Relaxed surfaces of CaBi2Nb2O9 (Cmc21)

Miller indices refer to the conventional cell with roughly a = 24.6 Å, b = 5.5 Å, c = 5.5 Å. A slab's termination, or an adsorbate's site, needn't be the most stable one. Unless it was free, the lattice is the bulk crystal's, which may come from another functional.

A (110) slab (8 Bi, 4 Ca, 8 Nb and 36 O atoms), relaxed in r2SCAN+rVV10:
56
Lattice="5.4838 0 0 0 12.652 0 0 0 25.338" pbc="T T F"
O 4.392 10.955 7.381
O 0.846 0.698 7.812
Bi 2.961 6.921 7.855
O 5.118 8.046 8.029
Ca 2.706 12.298 8.437
O 3.75 1.719 8.49
Nb 5.268 9.842 8.471
O 1.547 5.487 8.659
O 4.191 5.488 8.684
Nb 5.418 1.391 9.188
O 1.453 10.371 9.219
Bi 2.786 3.917 9.723
O 2.654 7.813 9.74
O 0.521 3.053 9.799
O 4.239 10.1 10.006
Bi 0.159 6.324 10.076
O 1.489 0.43 10.382
O 4.313 0.304 10.626
Nb 2.66 9.282 10.978
O 4.331 4.893 11.348
O 1.574 4.986 11.357
Ca 0.248 11.297 11.364
Nb 2.783 0.619 11.761
O 0.936 8.921 11.775
O 2.54 11.077 11.799
O 2.83 2.435 11.866
Bi 0.271 3.457 12.284
O 3.728 8.633 12.333
O 0.986 0.522 13.005
Bi 3.013 5.698 13.054
O 0.088 6.72 13.472
O 5.282 10.73 13.539
O 3.678 0.234 13.563
Nb 0.041 8.536 13.577
O 4.316 4.169 13.981
O 1.589 4.262 13.99
Ca 2.99 10.51 13.974
Nb 5.402 12.525 14.36
O 1.571 8.851 14.712
O 4.231 8.726 14.956
Bi 2.901 2.832 15.262
O 1.497 11.707 15.332
O 3.263 6.102 15.539
O 5.396 1.342 15.598
Bi 0.044 5.238 15.615
O 4.195 11.436 16.119
Nb 2.676 7.764 16.15
O 1.449 3.667 16.654
O 4.289 3.668 16.679
O 1.008 7.436 16.848
Ca 5.448 9.509 16.901
Nb 2.527 11.965 16.867
O 2.376 1.109 17.309
Bi 0.219 2.234 17.483
O 3.588 8.457 17.526
O 1.65 10.852 17.957

A (110) slab (8 Bi, 4 Ca, 8 Nb and 36 O atoms), relaxed in r2SCAN+rVV10:
56
Lattice="5.4838 0 0 0 12.652 0 0 0 27.1897" pbc="T T F"
O 1.665 8.994 8.302
Bi 2.942 5.959 8.797
O 4.954 7.144 8.874
O 1.607 0.073 9
O 5.061 10.787 9.018
Nb 0.131 8.866 9.243
Ca 2.785 10.763 9.37
O 1.513 4.402 9.588
O 4.159 4.428 9.591
Nb 0.183 12.538 10.084
O 3.805 9.021 10.504
Bi 2.837 2.924 10.645
O 5.344 1.607 10.699
O 2.575 6.562 10.774
O 0.993 8.837 10.916
Bi 0.145 5.239 11.001
O 3.818 11.934 11.114
O 1.091 11.713 11.483
Nb 2.756 8.167 11.82
O 1.376 3.774 12.189
O 4.141 3.779 12.247
Ca 5.141 10.087 12.306
O 2.381 1.271 12.684
O 2.727 9.968 12.738
Nb 2.761 12.108 12.712
O 4.262 7.679 12.878
Bi 0.184 2.221 13.09
O 1.555 7.482 13.358
O 4.297 11.994 13.832
Bi 2.926 4.603 14.1
O 1.52 11.797 14.312
O 5.123 5.552 14.506
Nb 0.019 7.368 14.478
O 5.469 9.508 14.452
O 1.4 3.045 14.943
Ca 2.399 9.389 14.884
O 4.118 3.05 15.001
Nb 0.015 11.309 15.369
O 3.833 7.763 15.707
O 1.076 7.541 16.076
Bi 2.887 1.585 16.188
O 3.735 10.639 16.273
O 5.316 0.262 16.416
Bi 0.095 3.9 16.545
O 2.602 5.217 16.49
O 1.063 10.455 16.686
Nb 2.925 6.938 17.106
O 1.418 2.396 17.598
O 4.254 2.422 17.602
Ca 0.043 8.713 17.82
Nb 2.873 10.61 17.946
O 4.349 6.751 18.19
O 2.319 8.689 18.172
O 2.212 12.331 18.316
Bi 0.2 0.865 18.393
O 4.407 10.482 18.888

A (511) slab (16 Bi, 8 Ca, 16 Nb and 72 O atoms), relaxed in r2SCAN+rVV10 with the first 45 atoms held:
112
Lattice="7.7179 0 0 1.8359 15.6768 0 0 0 27.2154" pbc="T T F"
O 2.978 3.003 11.342
O 4.688 13.568 11.35
O 8.52 12.611 11.565
O 8.585 7.794 11.737
Nb 6.684 13.124 11.727
Nb 2.873 13.153 11.688
Bi 3.235 0.841 12.047
Ca 8.805 10.289 12.046
Bi 5.146 4.028 12.086
Ca 4.89 10.253 12.091
Bi 6.902 0.722 12.199
Bi 1.095 3.909 12.239
Nb 6.769 7.566 12.222
Nb 2.862 7.536 12.26
O 6.89 14.802 12.527
O 4.698 7.818 12.718
O 5.015 1.871 12.793
O 3.078 11.628 12.825
O 1.067 1.811 12.86
O 2.473 14.455 12.971
O 6.865 9.466 13.1
O 6.179 12.097 13.235
O 2.357 6.322 13.622
O 2.387 9.081 13.593
O 6.965 3.978 13.868
O 6.974 6.834 13.978
O 3.104 0.679 14.31
O 2.548 3.631 14.312
O 6.874 0.629 14.384
O 8.585 11.194 14.392
O 4.698 10.237 14.606
Nb 6.769 10.779 14.73
O 4.763 5.419 14.779
Nb 2.862 10.749 14.768
Bi 1.324 1.653 15.128
Ca 1.068 7.879 15.133
Ca 4.984 7.914 15.088
Bi 8.967 14.143 15.088
Bi 4.917 14.024 15.241
Bi 4.992 1.534 15.28
Nb 2.947 5.191 15.263
Nb 6.758 5.162 15.302
O 3.068 12.427 15.568
O 0.877 5.443 15.759
O 6.974 9.253 15.866
O 5.641 0.447 7.561
O 1.864 14.1 7.601
O 6.82 11.388 7.981
O 6.726 8.3 8.094
O 3.032 5.311 8.179
O 6.933 5.363 8.334
O 4.661 14.855 8.313
O 2.632 8.274 8.38
O 0.789 1.408 8.567
Nb 2.786 15.26 8.604
O 4.607 10.2 8.757
Nb 6.436 15.545 8.823
Bi 6.948 3.302 9.01
Nb 6.663 9.844 9.025
Ca 5.003 12.479 8.978
Ca 8.562 12.513 8.962
Bi 3.055 3.349 9.077
Bi 1.483 6.4 9.062
Bi 5.368 6.47 9.154
Nb 2.85 9.811 9.309
O 8.606 10.165 9.556
O 6.976 13.958 9.699
O 1.14 4.149 9.78
O 4.918 4.21 9.832
O 2.916 11.936 9.913
O 4.616 1.173 10.108
O 2.329 14.685 10.318
O 6.236 11.481 10.618
O 6.147 8.707 10.676
O 2.973 6.389 10.789
O 3.088 9.245 11.044
O 6.925 3.043 11.232
O 6.361 6.012 11.195
O 3.041 15.159 15.863
O 6.834 15.153 15.958
O 3.034 7.157 16.095
O 6.291 12.039 16.096
O 2.328 9.791 16.274
O 6.517 3.622 16.53
O 3.138 1.53 16.732
O 6.253 6.548 16.691
O 3.143 4.541 17.025
O 8.828 14.099 17.319
O 4.913 13.975 17.417
O 4.764 8.756 17.46
O 8.591 7.809 17.581
Nb 2.92 8.299 17.836
Nb 6.733 8.311 17.906
Bi 1.394 11.431 18.063
Bi 5.463 11.64 18.129
O 1.148 3.109 18.205
Ca 1.147 5.568 18.186
Bi 6.982 14.871 18.204
Nb 2.997 2.494 18.302
Nb 6.804 2.985 18.313
Bi 2.99 14.703 18.275
O 6.801 1.123 18.432
Ca 4.995 5.604 18.517
O 7.009 10.105 18.532
O 4.797 3.178 18.674
O 3.057 6.81 18.901
O 2.437 9.77 18.925
O 2.906 12.682 18.899
O 7.024 12.806 18.879
O 7.004 4.528 19.292
O 6.339 7.316 19.313
O 2.89 1.155 19.439

A (111) slab (12 Bi, 6 Ca, 12 Nb and 54 O atoms), relaxed in r2SCAN+rVV10 with the first 28 atoms held:
84
Lattice="7.7179 0 0 1.9108 12.5068 0 0 0 25.834" pbc="T T F"
Bi 7.131 3.497 11.323
O 3.143 7.124 11.388
Bi 3.081 3.467 11.513
O 1.193 4.76 11.474
O 8.66 8.826 11.483
O 4.963 4.74 11.561
O 6.444 7.037 11.945
O 6.94 10.95 11.861
Nb 6.844 8.863 12.017
O 6.749 0.581 12.149
Nb 2.937 8.855 12.065
O 4.773 9.324 12.328
O 2.461 10.853 12.479
Nb 4.933 0.383 12.646
O 1.232 2.231 12.577
Nb 1.026 0.375 12.694
O 4.773 12.356 12.802
O 4.533 2.144 13.134
O 7 4.456 13.379
O 3.053 4.448 13.468
Bi 5.22 5.705 13.62
Bi 1.17 5.675 13.811
O 2.432 8.457 13.846
O 7.049 9.077 13.908
Ca 5.058 10.561 14.352
Ca 8.861 10.552 14.409
O 7.049 12.109 14.381
O 0.521 0.212 14.511
Bi 6.913 4.095 7.533
Bi 3.244 3.972 7.618
O 4.758 9.429 7.646
O 1.218 5.142 7.708
O 4.872 5.31 7.659
O 2.907 11.597 7.864
O 5.124 2.564 8.129
O 7.004 7.555 8.074
O 2.66 7.702 8.305
Nb 6.664 9.3 8.302
Nb 2.927 9.513 8.261
O 8.574 9.818 8.297
O 2.821 1.274 8.421
O 0.412 2.501 8.414
O 6.332 11.498 8.59
Nb 1.023 0.746 8.746
Nb 4.812 0.814 8.913
O 6.649 0.46 9.125
O 6.824 4.877 9.529
Bi 1.231 6.327 9.461
O 3.118 4.849 9.563
Bi 4.952 6.196 9.767
O 6.196 9.18 10.074
O 3.151 9.793 10.072
O 1.251 0.209 10.541
Ca 8.825 11.123 10.519
Ca 4.983 11.172 10.633
O 4.324 0.878 10.712
Bi 3.39 2.809 15.207
O 5.076 4.198 15.291
O 1.173 4.128 15.422
Bi 7.062 2.662 15.541
O 4.822 8.156 15.487
O 6.866 6.422 15.638
O 3.173 10.344 15.678
O 2.466 6.457 15.866
Nb 2.993 8.358 15.929
Nb 6.821 8.321 16.045
O 8.666 8.827 16.129
O 4.857 12.473 16.133
O 6.291 10.271 16.185
O 5.12 1.627 16.389
O 8.704 11.728 16.505
Nb 6.828 12.245 16.592
Nb 2.989 12.32 16.552
O 0.703 1.599 16.885
Bi 5.324 5.229 17.123
O 3.332 4.006 17.227
Bi 1.533 5.09 17.246
O 6.905 3.922 17.318
O 3.083 8.584 17.767
O 6.553 8.281 17.858
Ca 4.95 10.059 18.047
Ca 8.878 10.105 18.054
O 3.074 11.447 18.191
O 6.699 11.657 18.328

A (100) slab (4 Bi, 2 Ca, 4 Nb and 18 O atoms), relaxed in r2SCAN+rVV10:
28
Lattice="5.4309 0 0 0 5.4838 0 0 0 27.3828" pbc="T T F"
O 2.261 1.384 7.534
O 3.17 4.126 7.534
Bi 3.702 0.36 8.544
Bi 1.729 3.102 8.544
O 3.357 2.614 9.931
O 2.074 5.355 9.931
O 5.163 0.951 11.466
O 0.268 3.693 11.466
Nb 4.083 2.716 11.664
Nb 1.348 5.458 11.664
O 2.508 1.378 12.242
O 2.923 4.12 12.242
Ca 4.033 0.136 13.691
O 4.537 2.459 13.691
Ca 1.397 2.878 13.691
O 0.893 5.201 13.691
O 2.508 1.378 15.141
O 2.923 4.12 15.141
Nb 4.083 2.716 15.719
Nb 1.348 5.458 15.719
O 5.163 0.951 15.917
O 0.268 3.693 15.917
O 3.357 2.614 17.452
O 2.074 5.355 17.452
Bi 3.702 0.36 18.839
Bi 1.729 3.102 18.839
O 2.261 1.384 19.849
O 3.17 4.126 19.849

A (100) slab (12 Bi, 6 Ca, 12 Nb and 54 O atoms), relaxed in r2SCAN+rVV10 with the first 30 atoms held:
84
Lattice="7.7179 0 0 -3.7467 11.5764 0 0 0 27.3771" pbc="T T F"
O 3.006 0.447 12.42
O 6.245 1.072 12.42
Ca 1.125 2.968 12.42
Ca 4.927 3.025 12.42
O -0.816 4.305 12.42
O 2.424 4.931 12.42
Ca 5.021 6.827 12.42
Ca 1.105 6.884 12.42
O 3.081 8.164 12.42
O -1.398 8.79 12.42
Ca -2.716 10.743 12.42
Ca 1.199 10.686 12.42
O 0.839 1.159 13.955
O 3.115 2.758 13.955
O 4.736 5.018 13.955
O -0.706 6.616 13.955
O 0.914 8.877 13.955
O 3.19 10.475 13.955
Nb 2.91 0.923 14.458
Nb 6.721 0.972 14.458
Nb -0.912 4.782 14.458
Nb 2.899 4.83 14.458
Nb 2.985 8.641 14.458
Nb -0.922 8.689 14.458
O 4.726 0.401 14.577
O 6.216 2.792 14.577
O 0.904 4.26 14.577
O 2.395 6.651 14.577
O 4.801 8.118 14.577
O -1.427 10.51 14.577
Bi 1.121 6.673 8.208
Bi 1.193 10.861 8.268
O 2.959 0.922 8.517
O 2.737 4.748 8.516
O 6.661 0.451 8.588
O -0.525 5.387 8.628
O -0.317 8.232 8.692
O 2.363 9.084 8.68
O 6.22 2.787 10.244
O 2.163 6.695 10.151
O 4.733 0.145 10.274
Nb 2.798 0.884 10.276
Nb 2.882 4.675 10.28
O 4.758 8.106 10.255
O -1.429 10.458 10.259
Nb 6.708 0.995 10.393
Nb -0.899 4.783 10.363
Nb -0.933 8.647 10.433
Nb 2.989 8.667 10.443
O 0.897 4.184 10.462
O 4.745 4.993 10.74
O 0.851 1.163 10.777
O 3.153 2.736 10.792
O 3.228 10.477 10.937
O -0.76 6.609 10.993
O 0.893 8.892 11.005
O -0.682 8.421 16.249
O 6.947 0.58 16.26
O 2.493 1.127 16.273
O 3.094 4.374 16.305
O -1.36 4.84 16.263
O 2.644 8.964 16.288
Bi 1.336 3.067 17.234
Bi 4.992 3.26 17.298
Bi 1.399 10.59 17.308
Bi -2.686 10.791 17.286
Bi 4.925 6.912 17.514
Bi 1.273 6.955 17.458
O 3.071 6.86 18.443
O 3.038 2.859 18.549
O 0.903 4.879 18.458
O -2.514 8.838 18.542
O 0.971 8.853 18.612
O 3.168 10.772 18.579
O 1.047 1.078 18.668
O -0.908 2.846 18.734
O 5.139 4.913 18.669
O -0.856 10.86 18.679
O 4.939 0.921 18.845
O -0.8 6.865 18.948
Bi 6.868 0.962 19.736
Bi 3.004 1.142 19.715
Bi -0.741 4.844 19.724
Bi -0.81 8.881 19.727
